Relaxed surfaces of BeSiS3 (P-42m)

Miller indices refer to the conventional cell with roughly a = 5.0 Å, c = 15.0 Å. A slab's termination, or an adsorbate's site, needn't be the most stable one. Unless it was free, the lattice is the bulk crystal's, which may come from another functional.

A (101) slab (12 Be, 36 S and 12 Si atoms), relaxed in r2SCAN:
60
Lattice="5.0342 0 0 0 15.8445 0 0 0 28.1565" pbc="T T F"
S 3.935 2.879 6.853
S 1.545 5.366 7.54
S 1.266 13.524 7.779
Be 4.871 1.668 8.131
Si 2.704 3.733 8.29
S 3.565 8.141 8.478
S 3.796 15.798 8.513
Be 2.217 12.273 9.016
Si 2.538 6.372 9.128
S 1.417 2.237 9.26
Si 0.058 14.282 9.285
S 1.19 10.524 9.364
S 3.719 4.775 9.874
Be 2.538 0.652 10.103
Si 2.471 8.966 10.103
S 3.827 12.739 10.148
S 1.336 7.266 10.664
S 1.234 15.03 10.912
Be 4.981 11.175 10.97
S 3.784 1.379 11.671
S 3.716 9.653 11.709
S 1.38 3.778 12.541
S 1.218 11.895 12.516
Be 5.03 15.714 12.485
Si 2.513 2.116 13.224
Be 2.489 10.378 13.306
S 3.766 14.196 13.299
S 3.643 6.394 13.394
S 1.252 0.594 14.046
Si 2.511 4.723 14.078
S 1.252 8.852 14.11
Si 5.005 12.646 14.078
S 3.643 3.052 14.762
Be 2.489 14.913 14.85
Si 2.513 7.33 14.932
S 3.766 11.095 14.857
S 1.38 5.668 15.616
S 1.218 13.396 15.641
Be 5.03 9.577 15.672
S 3.716 15.638 16.448
S 3.784 8.067 16.485
S 1.234 10.261 17.244
Be 4.981 14.116 17.187
S 1.336 2.18 17.493
S 3.827 12.552 18.008
Si 2.471 0.481 18.053
Be 2.538 8.795 18.053
S 3.719 4.672 18.282
S 1.19 14.767 18.793
S 1.417 7.209 18.896
Si 0.058 11.009 18.871
Si 2.538 3.074 19.029
Be 2.217 13.018 19.14
S 3.796 9.493 19.643
S 3.565 1.306 19.678
Si 2.704 5.714 19.866
Be 4.871 7.779 20.025
S 1.266 11.767 20.378
S 1.545 4.081 20.617
S 3.935 6.567 21.304

A (100) slab (12 Be, 36 S and 12 Si atoms), relaxed in r2SCAN with the first 26 atoms held:
60
Lattice="5.0342 0 0 0 15.0235 0 0 0 28.8051" pbc="T T F"
S 1.247 1.199 11.877
S 3.769 3.554 11.894
S 1.265 11.47 11.894
S 3.787 13.824 11.877
S 1.37 6.129 12
S 3.664 8.894 12
Be 0 2.372 13.146
Si 2.517 4.753 13.146
Si 2.517 7.512 13.146
Si 2.517 10.271 13.146
Be 0 12.651 13.146
S 3.664 6.129 14.293
S 1.37 8.894 14.293
S 3.787 1.199 14.416
S 1.265 3.554 14.399
S 3.769 11.47 14.399
S 1.247 13.824 14.416
Si 0 0 15.663
Be 2.517 2.372 15.663
Be 2.517 12.651 15.663
S 1.247 1.199 16.911
S 3.769 3.554 16.928
S 1.265 11.47 16.928
S 3.787 13.824 16.911
S 1.37 6.129 17.034
S 3.664 8.894 17.034
S 1.531 6.036 6.739
S 3.504 8.987 6.739
S 3.904 3.438 6.875
S 1.13 11.586 6.875
Si 2.517 7.512 7.93
Si 2.692 4.736 7.958
Si 2.342 10.287 7.958
Be 4.857 2.717 8.463
Be 0.177 12.307 8.463
S 3.714 6.212 9.127
S 1.32 8.811 9.127
S 3.79 1.186 9.372
S 1.4 3.606 9.355
S 3.634 11.417 9.355
S 1.244 13.837 9.372
Si 0 0 10.644
Be 2.518 2.375 10.639
Be 2.516 12.649 10.639
Be 5.006 2.372 18.16
Si 2.501 4.736 18.184
Si 2.517 7.512 18.206
Si 2.533 10.288 18.184
Be 0.029 12.651 18.16
S 3.841 1.204 19.442
S 1.217 3.55 19.426
S 3.589 6.104 19.403
S 1.445 8.919 19.403
S 3.817 11.473 19.426
S 1.193 13.819 19.442
Be 2.212 1.984 20.35
Be 2.822 13.039 20.35
Si 0 0 20.839
S 1.247 1.246 21.933
S 3.788 13.778 21.933

A (201) slab (20 Be, 60 S and 20 Si atoms), relaxed in r2SCAN with the first 49 atoms held:
100
Lattice="5.0342 0 0 0 30.4657 0 0 0 28.2088" pbc="T T F"
S 3.664 22.531 11.11
Be 2.517 0.676 11.163
Be 0 15.909 11.163
S 3.769 9.857 11.419
S 1.265 25.088 11.431
Si 2.517 18.256 11.556
S 1.247 12.176 11.825
S 3.787 27.413 11.803
Si 2.517 20.978 12.012
S 3.787 14.542 12.221
S 1.247 29.779 12.2
Si 2.517 23.699 12.468
S 3.769 1.632 12.606
S 1.265 16.867 12.593
Be 2.517 10.814 12.861
S 3.664 19.425 12.915
Be 0 26.046 12.861
S 1.37 4.155 13.135
Si 0 13.153 13.253
S 1.37 22.152 13.372
Be 0 0.26 13.646
S 3.664 6.882 13.592
Be 2.517 15.493 13.646
S 1.265 9.439 13.914
S 3.769 24.674 13.901
Si 2.517 2.608 14.039
S 3.787 11.764 14.286
S 1.247 26.993 14.307
Si 2.517 5.329 14.495
S 1.247 14.13 14.682
S 3.787 29.359 14.704
Si 2.517 8.05 14.951
S 1.265 1.218 15.076
S 3.769 16.449 15.088
Be 0 10.398 15.344
Be 2.517 25.63 15.344
S 3.664 3.776 15.397
S 1.37 18.972 15.618
Si 0 27.97 15.736
S 1.37 6.503 15.854
Be 0 15.077 16.128
S 3.664 21.699 16.075
Be 2.517 30.31 16.128
S 3.769 9.026 16.384
S 1.265 24.256 16.396
Si 2.517 17.425 16.521
S 1.247 11.345 16.79
S 3.787 26.581 16.768
Si 2.517 20.146 16.977
S 1.241 12.989 6.855
S 3.78 15.44 7.276
S 3.913 2.386 7.642
S 1.545 4.97 7.969
Si 5.023 14.02 8.144
Be 2.204 11.992 8.296
S 3.604 7.829 8.48
Si 2.697 3.46 8.941
S 1.214 10.305 8.951
Be 2.806 15.901 8.954
Be 4.858 1.38 9.078
S 3.835 12.606 9.324
S 1.224 27.791 9.344
Si 2.556 6.197 9.389
S 1.18 14.98 9.721
S 3.791 30.194 9.711
Si 2.511 8.916 9.95
S 1.4 2.113 10.112
S 3.799 17.299 10.126
S 3.722 4.705 10.358
Be 4.999 11.232 10.4
S 1.431 19.816 10.59
Be 2.217 26.769 10.736
Si 0.038 28.809 10.718
S 1.376 7.322 10.778
S 3.849 13.706 17.18
S 1.241 28.919 17.187
Si 2.578 22.876 17.512
Be 4.766 24.935 17.482
S 3.632 0.841 17.595
S 1.237 16.041 17.564
Be 2.536 10.001 17.818
S 3.605 18.568 17.938
S 1.322 3.377 18.246
Be 2.241 14.358 18.215
Si 0.072 12.317 18.286
Be 0.174 30.292 18.333
S 1.447 21.314 18.412
S 3.719 5.939 18.665
S 1.419 8.561 18.88
S 3.774 23.917 18.865
Si 2.341 1.737 19.16
S 3.809 10.941 19.28
Si 2.523 4.47 19.637
S 1.278 13.335 19.638
Be 4.874 9.287 19.911
S 1.134 0.268 20.013
Si 2.704 7.213 20.064
S 3.506 2.813 20.572
S 1.537 5.727 21.051
S 3.928 8.291 21.353
